Relaxed point defects in SrTiO3 (I4/mcm)

Each is one defect in a periodic cell, named by the atoms that it adds and removes. Nearby atoms may have rearranged, and its site needn't be the most stable one. Unless it was free, the lattice is the bulk crystal's, which may come from another functional.

One Ti vacancy (O36Sr12Ti11, charge -4), loosely relaxed in r2SCAN:
59
Lattice="8.2773 -2.7591 -3.9134 2.7591 8.2773 -3.9134 8.2773 2.7591 3.9134" pbc="T T T"
Sr 11.012 2.903 -5.971
Sr 8.408 5.548 -5.936
O 11.084 5.588 -5.736
O 14.943 6.678 -3.969
O 9.49 1.246 -3.893
O 6.683 1.588 -3.856
O 12.247 1.619 -3.911
Ti 8.264 2.772 -3.907
Ti 13.793 2.762 -3.911
O 9.835 3.975 -3.947
O 7.133 4.314 -3.949
O 12.614 4.332 -3.923
Ti 5.511 5.528 -3.93
Ti 11.039 5.541 -3.942
Ti 16.552 5.52 -3.906
O 4.104 6.645 -3.929
O 9.48 6.742 -3.886
O 6.754 7.079 -3.877
Ti 13.797 8.268 -3.919
O 17.672 6.927 -3.832
O 12.237 7.104 -3.802
Sr 5.373 8.281 -2.092
Sr 8.294 -0.115 -2.035
O 8.292 2.824 -1.989
Sr 11.03 2.754 -1.958
O 2.831 2.853 -1.962
O 5.549 5.463 -1.961
Sr 8.277 5.525 -1.95
Sr 13.8 5.52 -1.976
O 8.314 8.28 -1.965
O 13.894 8.285 -1.977
O 5.417 -0.005 -1.931
O 10.998 -0.001 -1.943
Sr 5.51 2.76 -1.934
O 13.762 2.816 -1.948
O 16.481 5.428 -1.947
O 11.019 5.455 -1.92
Sr 11.016 8.395 -1.875
Sr 13.937 -0.001 -1.817
O 7.074 1.175 -0.107
O 1.64 1.351 -0.078
O 12.628 6.692 -0.053
Ti 5.511 0.013 0.009
O 12.556 1.201 -0.033
O 9.83 1.538 -0.023
O 15.207 1.634 0.019
Ti 8.269 2.74 0.032
Ti 2.758 2.76 -0.004
Ti 13.801 2.75 0.022
O 6.697 3.947 0.014
O 12.179 3.965 0.039
O 9.476 4.305 0.037
Ti 11.046 5.507 -0.002
O 7.065 6.659 0.004
O 9.821 7.032 -0.018
O 4.369 1.602 0.062
O 8.228 2.691 1.825
Sr 10.902 2.734 2.025
Sr 8.298 5.376 2.063

One interstitial O atom (O37Sr12Ti12, charge -2), loosely relaxed in r2SCAN:
61
Lattice="8.2773 -2.7591 -3.9134 2.7591 8.2773 -3.9134 8.2773 2.7591 3.9134" pbc="T T T"
O 9.014 3.506 -5.865
O 11.033 5.475 -5.865
Sr 8.174 5.707 -5.897
Sr 13.807 5.499 -5.833
Ti 8.254 2.739 -4.241
O 9.573 1.318 -4.021
O 6.939 4.15 -4.039
Ti 10.952 5.468 -3.958
O 9.578 6.836 -3.998
O 12.332 1.395 -3.899
Ti 13.844 2.768 -3.879
O 12.455 4.169 -3.903
Ti 5.506 5.491 -3.905
O 4.093 6.815 -3.869
O 6.818 6.91 -3.878
O 12.357 6.932 -3.918
Ti 13.756 8.261 -3.917
O 15.119 6.807 -3.843
Ti 8.253 8.266 -3.819
O 6.788 1.381 -3.659
O 9.732 4.1 -3.653
Ti 16.532 5.492 -3.582
O 5.357 -0.007 -1.954
Sr 8.254 -0.001 -1.995
O 10.989 -0.026 -1.963
O 2.813 2.654 -1.957
Sr 11.009 2.708 -1.986
O 13.808 2.73 -1.966
O 15.761 4.739 -1.958
O 5.511 5.378 -1.989
Sr 8.26 5.479 -1.996
Sr 13.569 5.58 -1.962
O 8.299 8.227 -1.976
O 13.732 8.308 -1.966
Sr 13.761 -0.029 -1.931
Sr 5.532 2.721 -1.941
O 8.246 2.739 -1.946
Sr 2.928 5.427 -1.929
O 10.974 5.651 -1.926
Sr 10.965 8.28 -1.946
O 6.912 6.768 -0.261
O 9.624 9.708 -0.25
Ti 8.259 2.721 -0.097
O 12.309 4.065 -0.102
O 1.42 1.313 0.001
O 6.944 1.285 -0.019
O 12.434 1.296 -0.039
O 9.703 1.417 -0.035
O 15.208 1.407 0.026
Ti 2.742 2.721 -0.011
Ti 13.798 2.806 0.02
O 6.813 4.023 0.041
O 9.581 4.189 -0.045
Ti 10.99 5.505 -0.02
O 12.443 6.822 0.013
Ti 10.977 10.957 -0.019
O 4.179 1.417 0.064
O 9.677 6.939 0.165
O 8.354 2.733 1.945
Sr 11.003 2.733 1.953
Sr 8.317 5.295 1.952

One interstitial O atom (O37Sr12Ti12, charge -1, atomic moments summing to 0.9 μB), loosely relaxed in r2SCAN:
61
Lattice="8.2773 -2.7591 -3.9134 2.7591 8.2773 -3.9134 8.2773 2.7591 3.9134" pbc="T T T"
O 8.918 3.415 -5.878
O 10.974 5.42 -5.866
Sr 8.172 5.689 -5.898
Sr 13.784 5.494 -5.847
Ti 8.255 2.737 -4.077
O 9.577 1.319 -3.991
O 6.941 4.149 -4.004
Ti 10.958 5.467 -3.95
O 9.575 6.829 -3.979
O 12.349 1.398 -3.883
Ti 13.836 2.772 -3.886
O 12.449 4.165 -3.902
Ti 5.501 5.495 -3.901
O 4.084 6.815 -3.889
O 15.121 6.812 -3.877
O 6.818 6.911 -3.886
O 12.349 6.919 -3.946
Ti 13.756 8.261 -3.922
Ti 16.532 5.492 -3.753
Ti 8.251 8.265 -3.841
O 6.804 1.388 -3.664
O 9.713 4.085 -3.665
Sr 8.251 -0.017 -1.982
O 10.993 -0.02 -1.962
O 8.247 2.735 -1.957
Sr 11.022 2.716 -1.971
O 13.855 2.783 -1.964
O 15.856 4.833 -1.951
O 5.5 5.4 -1.984
Sr 8.259 5.484 -1.985
Sr 13.586 5.586 -1.968
O 8.295 8.227 -1.963
Sr 10.987 8.274 -1.961
O 13.746 8.284 -1.972
O 5.377 -0.016 -1.947
Sr 13.766 -0.012 -1.946
O 2.791 2.666 -1.949
Sr 5.513 2.727 -1.934
Sr 2.914 5.415 -1.93
O 10.989 5.63 -1.932
O 6.919 6.795 -0.25
O 9.615 9.696 -0.253
Ti 8.259 2.722 -0.075
O 12.326 4.07 -0.082
O 1.41 1.305 0.021
O 6.934 1.294 -0.011
O 12.438 1.307 -0.045
O 9.694 1.41 -0.028
O 15.203 1.401 0.023
Ti 2.744 2.725 -0.002
Ti 13.799 2.797 0.02
O 6.826 4.041 0.027
O 9.59 4.177 -0.043
Ti 10.997 5.501 -0.021
O 12.443 6.822 0.013
Ti 10.98 10.964 -0.019
O 4.172 1.409 0.062
O 9.674 6.937 0.128
O 8.34 2.747 1.94
Sr 11.007 2.733 1.955
Sr 8.329 5.317 1.957

One interstitial Sr atom (O36Sr13Ti12, charge +2), loosely relaxed in r2SCAN:
61
Lattice="8.2773 -2.7591 -3.9134 2.7591 8.2773 -3.9134 8.2773 2.7591 3.9134" pbc="T T T"
O 11.124 5.4 -5.872
Sr 8.272 5.561 -5.894
Sr 8.279 -0.025 -4.679
O 4.085 6.857 -4.071
O 6.933 4.18 -3.986
O 9.627 4.166 -4.012
Ti 5.504 5.543 -3.972
O 9.664 6.906 -3.951
O 12.455 6.881 -3.959
Ti 8.283 2.817 -3.901
O 12.396 4.082 -3.862
Ti 11.08 5.495 -3.928
O 6.872 6.923 -3.863
Ti 2.779 8.196 -3.852
Ti 13.823 8.277 -3.909
Ti 11.129 0.01 -3.849
O 15.226 6.938 -3.819
O 9.758 -1.471 -3.748
O 6.834 1.448 -3.723
O 9.756 1.444 -3.731
Sr 8.306 5.548 -2.267
O 2.551 2.798 -2.016
Sr 5.528 2.773 -1.996
O 8.307 2.795 -1.998
Sr 11.026 2.76 -1.976
O 14.079 2.766 -1.973
O 16.56 5.214 -2.003
Sr 2.681 5.451 -1.974
O 5.355 5.51 -2.042
O 11.088 5.496 -2.037
Sr 13.874 5.46 -1.994
Sr 5.532 8.291 -1.982
Sr 11.056 8.258 -2.006
O 13.83 8.322 -1.99
O 8.262 8.458 -2.022
O 5.414 -0.014 -1.949
O 11.154 -0.037 -1.941
Sr 8.285 -0.031 -1.706
O 6.828 4.09 -0.259
O 6.816 6.983 -0.299
O 9.741 6.982 -0.297
O 9.762 4.054 -0.208
O 4.17 1.438 -0.113
O 12.386 1.431 -0.081
Ti 8.292 2.721 -0.069
Ti 5.449 5.535 -0.129
Ti 11.125 5.537 -0.085
O 12.468 6.849 -0.078
Ti 8.272 8.386 -0.116
Ti 5.49 0.037 -0.046
O 9.627 1.341 -0.002
O 6.936 1.37 -0.049
Ti 13.715 2.755 0.023
O 4.156 4.139 0.003
O 12.432 4.148 -0.047
O 9.663 9.659 0.004
O 15.107 1.301 0.237
Sr 8.287 5.558 0.687
Sr 10.969 2.834 1.926
Sr 5.6 2.861 1.921
O 8.248 3.023 1.922

One interstitial Sr atom (O36Sr13Ti12, charge +3, atomic moments summing to 0.9 μB), loosely relaxed in r2SCAN:
61
Lattice="8.2773 -2.7591 -3.9134 2.7591 8.2773 -3.9134 8.2773 2.7591 3.9134" pbc="T T T"
Ti 11.053 5.425 -7.735
O 11.097 5.368 -5.859
Sr 8.269 5.564 -5.899
Sr 8.271 -0.019 -4.679
O 4.094 6.857 -4.068
Ti 8.301 2.842 -3.999
O 6.943 4.186 -3.998
O 9.636 4.159 -3.96
Ti 5.511 5.543 -3.981
O 9.663 6.903 -3.954
O 12.462 6.873 -3.979
O 12.406 4.085 -3.855
Ti 11.087 5.501 -3.913
O 6.866 6.936 -3.893
Ti 13.818 8.271 -3.903
Ti 11.115 0.005 -3.832
O 9.766 1.45 -3.764
O 15.236 6.946 -3.834
O 9.743 -1.465 -3.723
O 6.892 1.482 -3.63
Sr 8.291 5.565 -2.281
O 2.492 2.744 -2.062
O 5.428 -0.009 -1.954
Sr 11.048 2.746 -1.994
Sr 5.519 2.787 -1.987
O 8.305 2.773 -1.99
O 16.561 5.246 -1.982
Sr 2.703 5.432 -1.993
O 5.386 5.529 -2.039
O 11.116 5.52 -2.03
Sr 13.862 5.47 -2.015
Sr 11.055 8.244 -1.993
Sr 5.523 8.289 -1.99
O 13.817 8.29 -1.989
O 8.249 8.451 -2.038
O 11.163 -0.008 -1.941
O 14.094 2.791 -1.927
Sr 8.289 -0.038 -1.702
O 9.684 4.042 -0.333
O 6.829 6.992 -0.283
O 9.736 6.989 -0.298
O 6.813 4.081 -0.222
Ti 8.276 8.383 -0.161
Ti 5.482 0.034 -0.067
O 4.166 1.445 -0.123
O 6.934 1.368 -0.051
O 12.391 1.435 -0.053
Ti 5.455 5.53 -0.142
Ti 11.139 5.55 -0.096
O 9.628 1.339 0.025
Ti 8.262 2.687 0.017
Ti 13.708 2.746 0.029
O 4.152 4.141 -0.023
O 12.428 4.145 -0.039
O 12.462 6.852 -0.043
O 9.667 9.659 -0.021
O 15.112 1.294 0.235
Sr 8.295 5.558 0.699
Sr 10.98 2.823 1.945
Sr 5.585 2.858 1.934
O 8.271 3.035 1.912

One interstitial Ti atom (O36Sr12Ti13, charge +4), loosely relaxed in r2SCAN:
61
Lattice="8.2773 -2.7591 -3.9134 2.7591 8.2773 -3.9134 8.2773 2.7591 3.9134" pbc="T T T"
Ti 11.065 5.525 -7.707
Sr 8.215 5.492 -5.86
O 11.236 5.368 -5.791
Sr 13.812 5.578 -5.807
O 6.746 1.416 -4.2
O 9.554 1.277 -4.059
O 9.76 4.012 -3.976
O 9.549 6.777 -4.041
O 15.062 6.812 -3.96
O 4.061 6.864 -3.975
Ti 11.018 -0.004 -3.9
O 12.255 1.538 -3.921
Ti 8.295 2.771 -3.898
O 6.922 4.241 -3.87
Ti 10.94 5.643 -3.901
Ti 5.548 5.682 -3.882
O 6.834 7.026 -3.876
O 12.303 7.022 -3.899
O 17.861 6.936 -3.811
O 13.055 4.259 -3.32
Ti 14.661 4.131 -2.268
O 8.253 2.628 -2.056
Sr 5.508 2.683 -2.106
O 10.993 0.048 -1.986
O 5.461 0.076 -1.968
O 14.209 2.408 -1.972
O 2.842 2.631 -1.965
Sr 11.029 2.817 -1.955
O 16.196 5.438 -2.026
Sr 2.744 5.488 -1.997
Sr 8.312 5.495 -1.974
O 10.955 5.61 -1.967
O 13.824 8.468 -1.966
Sr 8.305 0.027 -1.933
O 5.422 5.715 -1.934
O 8.315 8.216 -1.93
Sr 11.002 8.402 -1.928
Sr 13.41 6.221 -1.829
O 6.747 3.9 -0.259
O 12.407 4.082 -0.175
Ti 5.513 5.262 -0.177
Ti 11.042 0.048 -0.07
O 12.508 1.316 -0.094
O 9.564 4.188 -0.052
Ti 5.502 0.09 0.023
O 7.011 1.221 0.021
O 1.479 1.285 0.027
O 9.74 1.477 -0.042
Ti 8.294 2.72 0.009
Ti 11.032 5.525 0.015
Ti 8.359 8.299 -0.033
O 4.264 1.504 0.077
Ti 13.783 2.672 0.103
O 7.228 6.51 0.067
O 12.413 6.925 0.108
O 9.757 6.984 0.113
O 15.282 1.404 0.236
Sr 11.028 2.746 1.947
O 8.209 2.773 1.941
Sr 5.554 2.695 1.991
Sr 8.6 5.243 2.02

O in place of one Sr atom (O37Sr11Ti12, charge -2), loosely relaxed in r2SCAN:
60
Lattice="8.2773 -2.7591 -3.9134 2.7591 8.2773 -3.9134 8.2773 2.7591 3.9134" pbc="T T T"
O 11.137 5.33 -5.867
Sr 11.059 2.731 -5.826
Sr 8.254 5.45 -5.839
Sr 13.818 5.519 -5.827
O 9.603 1.333 -4.005
O 6.743 1.572 -3.984
Ti 11.01 5.556 -3.975
O 4.018 6.746 -3.994
O 9.519 6.797 -3.966
O 15.099 6.818 -3.963
Ti 11.021 -0.033 -3.856
O 12.336 1.467 -3.935
Ti 8.283 2.676 -3.862
Ti 13.781 2.775 -3.858
O 9.757 4.068 -3.899
O 7.018 4.278 -3.862
Ti 5.579 5.493 -3.902
Ti 16.573 5.549 -3.916
O 6.777 7.025 -3.884
O 12.376 6.963 -3.859
O 17.832 7.042 -3.901
Ti 2.875 8.203 -3.899
O 12.507 4.239 -3.847
O 6.901 -0.919 -2.891
Sr 11.016 2.761 -1.969
O 13.747 2.775 -1.957
Sr 13.782 5.53 -1.979
O 5.487 5.568 -1.953
O 10.985 5.582 -1.952
Sr 11.034 8.252 -2.009
Sr 13.793 0.006 -1.943
O 11.09 0.114 -1.924
O 5.203 0.299 -1.858
O 2.809 2.694 -1.929
Sr 5.532 2.795 -1.913
O 8.292 2.825 -1.946
Sr 8.295 5.528 -1.95
O 16.531 5.57 -1.949
O 8.344 8.223 -1.924
O 13.845 8.255 -1.946
O 15.366 1.452 -0.387
O 12.29 4.037 -0.076
Ti 5.534 0.039 -0.046
Ti 10.979 0.006 -0.032
O 1.539 1.216 0.017
Ti 8.273 2.727 -0.011
O 6.825 4.078 0.015
O 9.556 4.262 0.008
Ti 11.064 5.509 -0.007
O 6.999 6.817 0.022
O 12.541 6.781 0.018
O 12.59 1.29 0.074
O 6.939 1.358 0.084
O 9.802 1.516 0.063
Ti 13.803 2.78 0.07
O 9.78 7.017 0.086
O 4.21 1.503 0.211
Sr 11.017 2.761 1.944
Sr 8.356 5.571 1.898
O 8.328 2.732 1.951

O in place of one Sr atom (O37Sr11Ti12, charge -4), loosely relaxed in r2SCAN:
60
Lattice="8.2773 -2.7591 -3.9134 2.7591 8.2773 -3.9134 8.2773 2.7591 3.9134" pbc="T T T"
Sr 10.991 2.726 -5.875
O 11.231 5.381 -5.883
Sr 8.28 5.463 -5.837
O 6.758 1.375 -4.208
O 9.758 4.085 -4.159
Ti 10.996 5.47 -4.002
O 4.059 6.761 -4.037
Ti 13.747 8.243 -3.96
Ti 10.986 -0.039 -3.907
O 9.642 1.338 -3.947
Ti 5.509 5.493 -3.914
O 9.558 6.779 -3.928
O 15.097 6.775 -3.948
O 6.818 6.91 -3.898
O 17.859 6.94 -3.883
O 12.518 4.148 -3.77
Ti 16.548 5.502 -3.825
O 12.412 6.9 -3.82
O 6.982 4.125 -3.729
Ti 8.258 2.633 -3.541
O 11.113 -0.026 -1.957
O 7.532 1.797 -1.965
O 13.868 2.514 -1.997
Sr 11.273 2.638 -1.969
Sr 5.345 2.755 -1.983
O 9.078 3.399 -1.959
O 10.969 5.506 -1.953
O 16.515 5.516 -1.973
O 5.417 5.594 -1.957
Sr 11.04 8.243 -2.004
Sr 5.512 8.283 -1.975
O 5.373 0.001 -1.947
Sr 16.548 2.732 -1.895
O 2.795 2.769 -1.938
Sr 13.794 5.52 -1.949
Sr 8.241 5.625 -1.947
O 8.213 8.189 -1.934
O 13.898 8.189 -1.939
Ti 8.25 2.628 -0.383
O 6.852 3.989 -0.24
O 1.498 1.252 -0.078
O 12.33 4.019 -0.067
Ti 5.574 0.01 0.001
O 12.478 1.266 0.006
O 4.182 1.409 0.027
O 4.097 4.146 -0.039
Ti 10.964 5.426 -0.045
Ti 5.541 5.463 0.011
O 6.986 6.743 0.049
O 12.507 6.792 -0.015
O 9.754 6.976 0.009
O 9.742 1.443 0.068
O 15.215 1.369 0.091
Ti 13.889 2.72 0.089
O 9.578 4.234 0.232
O 6.888 1.276 0.303
Sr 10.999 2.724 1.911
Sr 5.56 2.688 1.961
O 8.202 2.786 2.004
Ti 8.28 2.758 3.857

O in place of one Sr atom (O37Sr11Ti12, charge -1, atomic moments summing to 0.9 μB), loosely relaxed in r2SCAN:
60
Lattice="8.2773 -2.7591 -3.9134 2.7591 8.2773 -3.9134 8.2773 2.7591 3.9134" pbc="T T T"
O 11.113 5.354 -5.886
Sr 11.04 2.714 -5.819
Sr 8.278 5.48 -5.843
Sr 13.814 5.519 -5.836
O 9.573 1.299 -4.029
O 6.695 1.635 -3.993
Ti 11 5.545 -3.977
O 4.023 6.688 -4.016
O 15.087 6.808 -3.981
Ti 10.988 -0.049 -3.875
O 12.325 1.478 -3.897
Ti 8.275 2.682 -3.886
Ti 13.769 2.758 -3.897
O 9.773 4.041 -3.911
Ti 5.605 5.475 -3.919
Ti 16.541 5.554 -3.912
O 9.509 6.774 -3.948
O 6.758 7.018 -3.853
O 17.822 7.054 -3.913
Ti 2.896 8.113 -3.923
O 12.512 4.231 -3.829
O 7.056 4.288 -3.847
O 12.379 6.956 -3.85
O 7.179 -0.538 -2.82
Sr 13.78 0.007 -1.96
Sr 10.99 2.749 -1.989
O 8.318 2.8 -1.952
Sr 13.774 5.543 -2.003
O 10.969 5.579 -1.951
O 16.524 5.587 -1.96
Sr 11.022 8.246 -2.044
O 11.066 0.096 -1.934
O 5.202 0.179 -1.881
O 2.829 2.695 -1.94
O 13.86 2.725 -1.931
Sr 5.513 2.776 -1.901
Sr 8.281 5.531 -1.95
O 5.458 5.551 -1.943
O 8.348 8.224 -1.935
O 13.88 8.233 -1.946
O 12.268 4.002 -0.109
Ti 5.537 0.024 -0.011
Ti 10.974 0.002 -0.044
O 1.545 1.191 -0.006
O 12.639 1.269 0.048
O 15.415 1.492 -0.037
Ti 8.268 2.732 -0.041
Ti 13.722 2.867 0.031
O 6.814 4.061 -0.034
O 9.547 4.256 0.021
Ti 11.026 5.555 -0.019
O 12.559 6.744 0.009
O 7.004 6.817 0.005
O 6.953 1.333 0.064
O 9.799 1.517 0.117
O 9.782 7.018 0.087
O 4.228 1.504 0.165
Sr 11.012 2.761 1.95
Sr 8.311 5.541 1.878
O 8.224 2.818 1.989

O in place of one Sr atom (O37Sr11Ti12, charge -3, atomic moments summing to 0.9 μB), loosely relaxed in r2SCAN:
60
Lattice="8.2773 -2.7591 -3.9134 2.7591 8.2773 -3.9134 8.2773 2.7591 3.9134" pbc="T T T"
O 11.204 5.378 -5.885
Sr 8.282 5.48 -5.852
O 6.793 1.386 -4.185
O 9.725 4.085 -4.144
O 9.657 1.351 -4.006
Ti 10.992 5.484 -3.997
O 4.076 6.784 -4.046
O 15.114 6.794 -3.967
Ti 13.742 8.241 -3.953
Ti 10.991 -0.04 -3.909
Ti 5.503 5.493 -3.927
O 9.572 6.792 -3.932
O 6.842 6.906 -3.92
O 17.881 6.914 -3.898
O 12.488 4.133 -3.784
Ti 16.546 5.503 -3.847
O 12.414 6.877 -3.814
Ti 8.267 2.654 -3.72
O 6.963 4.11 -3.741
O 7.697 1.839 -1.951
O 13.859 2.537 -1.99
Sr 11.238 2.645 -1.968
Sr 5.379 2.764 -1.98
O 8.958 3.3 -1.962
Sr 2.733 5.48 -1.968
Sr 13.782 5.507 -1.959
O 16.501 5.539 -1.963
O 5.433 5.589 -1.963
Sr 8.226 5.605 -1.955
Sr 11.029 8.225 -1.987
Sr 5.506 8.283 -1.974
O 11.087 0.002 -1.949
O 5.427 0.071 -1.95
O 2.829 2.725 -1.94
Sr 16.55 2.723 -1.916
O 10.926 5.474 -1.947
O 8.241 8.169 -1.932
O 13.902 8.17 -1.94
Ti 8.259 2.652 -0.198
O 6.865 4.004 -0.212
O 1.482 1.261 -0.073
O 12.355 4.033 -0.088
Ti 5.564 0.005 0.001
O 12.469 1.294 0.034
O 4.11 4.134 -0.034
Ti 10.977 5.425 -0.036
Ti 5.525 5.474 0.011
O 12.482 6.799 -0.024
O 9.723 6.936 0.049
O 4.176 1.39 0.061
O 9.732 1.427 0.123
O 15.196 1.353 0.074
Ti 13.876 2.721 0.072
O 6.965 6.765 0.05
O 9.593 4.186 0.223
O 6.885 1.306 0.292
Sr 11.03 2.728 1.928
Sr 5.53 2.699 1.976
O 8.195 2.791 1.982
Ti 8.28 2.765 3.869

O in place of one Ti atom (O37Sr12Ti11, charge -2), loosely relaxed in r2SCAN:
60
Lattice="8.2773 -2.7591 -3.9134 2.7591 8.2773 -3.9134 8.2773 2.7591 3.9134" pbc="T T T"
Sr 11.023 2.919 -5.921
Sr 8.192 5.594 -5.727
O 11.23 5.604 -5.674
O 9.76 4.045 -4
O 7.011 4.153 -3.95
O 9.616 1.318 -3.907
Ti 8.281 2.748 -3.928
Ti 5.458 5.538 -3.93
Ti 16.43 5.477 -3.934
Ti 11.035 5.568 -3.925
O 4.111 6.691 -3.902
O 15.002 6.701 -3.913
O 6.853 1.332 -3.799
O 12.352 1.519 -3.785
O 12.605 4.243 -3.826
O 9.555 6.806 -3.832
O 6.853 6.979 -3.745
O 12.305 7.074 -3.706
O 17.713 7.138 -3.464
Sr 5.369 8.277 -2.105
Sr 8.331 -0.09 -2.002
O 11.028 -0.135 -1.962
Sr 5.521 2.753 -1.999
O 8.356 2.834 -2.034
Sr 10.995 2.793 -2.007
O 2.864 2.882 -1.986
O 16.507 5.385 -1.989
Sr 8.267 5.479 -1.999
Sr 13.773 5.532 -1.955
O 13.907 8.388 -1.965
O 5.416 -0.099 -1.941
Sr 16.537 2.617 -1.863
O 13.955 2.738 -1.906
O 5.477 5.422 -1.935
O 11.029 5.426 -1.907
Sr 11.045 8.402 -1.94
O 8.41 8.484 -1.925
O 15.482 0.023 -0.302
O 7.032 1.235 -0.183
O 9.835 1.49 -0.155
O 12.558 1.216 -0.121
O 1.541 1.403 -0.133
Ti 2.711 2.748 -0.054
O 7.091 6.724 -0.123
O 12.595 6.732 -0.108
Ti 5.523 0.025 -0.014
Ti 11.009 0.016 -0.029
O 4.282 1.487 -0.043
Ti 8.252 2.765 -0.038
Ti 13.676 2.772 0.006
O 6.779 3.996 -0.027
O 12.301 3.988 0.018
O 9.533 4.343 0.03
Ti 5.479 5.501 -0.023
Ti 10.974 5.608 -0.029
O 9.856 7.142 -0.05
O 15.2 1.304 0.323
O 8.411 2.641 1.71
Sr 5.402 2.783 1.845
Sr 10.897 2.753 2.017

O in place of one Ti atom (O37Sr12Ti11, charge -4), loosely relaxed in r2SCAN:
60
Lattice="8.2773 -2.7591 -3.9134 2.7591 8.2773 -3.9134 8.2773 2.7591 3.9134" pbc="T T T"
Sr 11.136 2.83 -5.788
Sr 8.347 5.639 -5.667
O 11.1 5.712 -5.721
O 9.779 4.074 -4.041
O 12.57 4.286 -3.977
O 14.84 6.633 -3.974
O 9.599 1.34 -3.925
Ti 8.289 2.787 -3.884
O 7.081 4.257 -3.926
Ti 5.509 5.543 -3.922
Ti 16.549 5.544 -3.903
Ti 11.078 5.572 -3.935
O 4.275 6.808 -3.941
Ti 13.846 8.225 -3.925
O 6.798 1.569 -3.762
O 9.585 6.848 -3.76
O 17.174 7.404 -3.82
O 12.378 1.561 -3.736
O 6.906 7.008 -3.726
O 12.287 7.073 -3.678
Sr 8.314 -0.069 -2.059
Sr 5.369 8.305 -2.113
O 10.945 -0.081 -1.962
Sr 5.536 2.769 -1.966
O 8.439 2.906 -1.999
O 13.905 2.949 -1.976
O 2.933 3.015 -1.971
O 5.452 5.374 -1.965
O 16.47 5.416 -1.992
O 14.027 8.388 -1.984
O 8.418 8.516 -1.963
O 5.412 -0.12 -1.931
Sr 11.061 2.765 -1.921
O 11.02 5.322 -1.916
Sr 8.32 5.507 -1.932
Sr 13.805 5.518 -1.949
Sr 11.062 8.376 -1.914
O 7.027 1.276 -0.273
O 12.534 1.273 -0.192
O 1.62 1.425 -0.212
O 7.021 6.797 -0.198
O 12.533 6.832 -0.2
O 9.674 6.835 -0.103
Ti 5.548 0.047 0.048
O 9.798 1.465 -0.021
O 4.316 1.552 -0.021
O 15.271 1.696 -0.024
Ti 8.32 2.724 0.041
Ti 13.838 2.724 0.029
Ti 2.767 2.778 -0.034
O 6.842 4.08 -0.038
Ti 11.046 5.523 -0.014
Ti 5.568 5.565 -0.005
O 12.327 4.073 0.088
O 9.989 9.264 0.129
O 9.632 4.179 0.189
O 8.127 2.615 1.808
Sr 5.592 2.873 1.869
Sr 10.955 2.733 2.011
Sr 8.32 5.41 2.024

O in place of one Ti atom (O37Sr12Ti11, charge -1, atomic moments summing to 0.9 μB), loosely relaxed in r2SCAN:
60
Lattice="8.2773 -2.7591 -3.9134 2.7591 8.2773 -3.9134 8.2773 2.7591 3.9134" pbc="T T T"
Sr 11.046 2.863 -5.875
Sr 8.167 5.575 -5.686
O 11.213 5.624 -5.674
O 9.746 4.069 -3.976
O 9.634 1.347 -3.903
Ti 8.282 2.747 -3.926
O 6.991 4.129 -3.944
Ti 16.422 5.441 -3.943
Ti 5.45 5.538 -3.92
Ti 11.037 5.559 -3.92
O 4.11 6.699 -3.893
O 15.079 6.754 -3.888
O 6.896 1.289 -3.831
O 12.356 1.512 -3.817
O 12.588 4.236 -3.835
O 9.577 6.832 -3.801
O 6.876 6.96 -3.763
O 12.36 7.048 -3.717
O 17.828 7.156 -3.457
Sr 5.354 8.282 -2.107
O 5.493 -0.137 -1.958
Sr 8.337 -0.062 -1.972
O 11.036 -0.114 -1.964
Sr 5.522 2.761 -2.009
O 8.346 2.818 -2.02
Sr 10.986 2.793 -2.005
O 2.836 2.889 -1.989
O 16.545 5.421 -2
Sr 8.259 5.462 -2.007
Sr 13.778 5.549 -1.959
Sr 11.05 8.389 -1.956
O 13.904 8.397 -1.959
O 13.95 2.736 -1.915
O 5.482 5.428 -1.934
O 11.041 5.427 -1.897
O 8.403 8.503 -1.923
O 15.297 -0.029 -0.35
O 7.012 1.271 -0.168
O 12.601 1.217 -0.111
O 1.485 1.427 -0.118
O 4.243 1.452 -0.094
O 9.832 1.49 -0.119
Ti 2.682 2.74 -0.066
O 7.077 6.741 -0.116
O 12.574 6.743 -0.095
O 9.841 7.141 -0.05
Ti 5.532 0.02 -0.006
Ti 11.029 0.022 -0.019
Ti 8.256 2.774 -0.016
Ti 13.657 2.802 0.004
O 6.792 4.021 -0.036
O 12.314 4.004 0.039
O 9.541 4.33 0.022
Ti 5.475 5.5 -0.023
Ti 10.968 5.618 -0.027
O 15.276 1.17 0.279
Sr 5.327 2.784 1.744
O 8.385 2.664 1.757
Sr 10.871 2.77 2.04
Sr 8.27 5.401 2.018

O in place of one Ti atom (O37Sr12Ti11, charge -3, atomic moments summing to 0.9 μB), loosely relaxed in r2SCAN:
60
Lattice="8.2773 -2.7591 -3.9134 2.7591 8.2773 -3.9134 8.2773 2.7591 3.9134" pbc="T T T"
Sr 11.095 2.778 -5.787
Sr 8.319 5.635 -5.68
O 11.103 5.681 -5.72
O 9.59 1.328 -3.96
O 9.781 4.067 -4.012
O 14.966 6.696 -3.981
O 4.261 6.801 -3.957
Ti 8.293 2.779 -3.888
Ti 13.791 2.76 -3.908
O 7.073 4.251 -3.914
O 12.577 4.279 -3.939
Ti 5.506 5.537 -3.908
Ti 11.07 5.558 -3.941
Ti 13.84 8.265 -3.919
O 6.796 1.556 -3.806
O 9.59 6.855 -3.796
O 17.36 7.476 -3.835
O 12.357 1.559 -3.744
O 6.904 7.004 -3.717
O 12.341 7.04 -3.712
Sr 5.339 8.297 -2.112
Sr 8.308 -0.082 -2.043
O 10.941 -0.065 -1.959
Sr 5.539 2.753 -1.973
O 8.429 2.869 -2.008
O 13.924 2.922 -1.983
O 2.937 2.954 -1.965
O 5.434 5.398 -1.956
Sr 8.324 5.482 -1.953
O 16.497 5.482 -2.024
O 14.019 8.38 -1.982
O 5.38 -0.086 -1.93
Sr 11.045 2.775 -1.924
O 10.989 5.384 -1.908
Sr 13.797 5.533 -1.947
Sr 11.081 8.348 -1.945
O 8.46 8.507 -1.941
O 7.019 1.281 -0.258
O 12.53 1.281 -0.188
O 1.595 1.411 -0.177
O 7.028 6.797 -0.201
O 12.539 6.82 -0.171
O 6.818 4.072 -0.061
Ti 5.543 0.045 0.05
O 4.309 1.545 0.014
O 9.801 1.479 -0.003
O 15.247 1.664 0.018
Ti 8.296 2.732 0.04
Ti 13.833 2.726 0.034
Ti 2.749 2.751 -0.022
O 12.304 4.068 0.039
Ti 11.059 5.51 -0.007
O 9.711 6.944 -0.043
Ti 8.197 8.193 -0.013
O 9.59 4.235 0.143
O 10.126 9.399 0.098
O 8.131 2.649 1.805
Sr 5.557 2.856 1.868
Sr 10.938 2.739 2.026
Sr 8.301 5.359 2.062
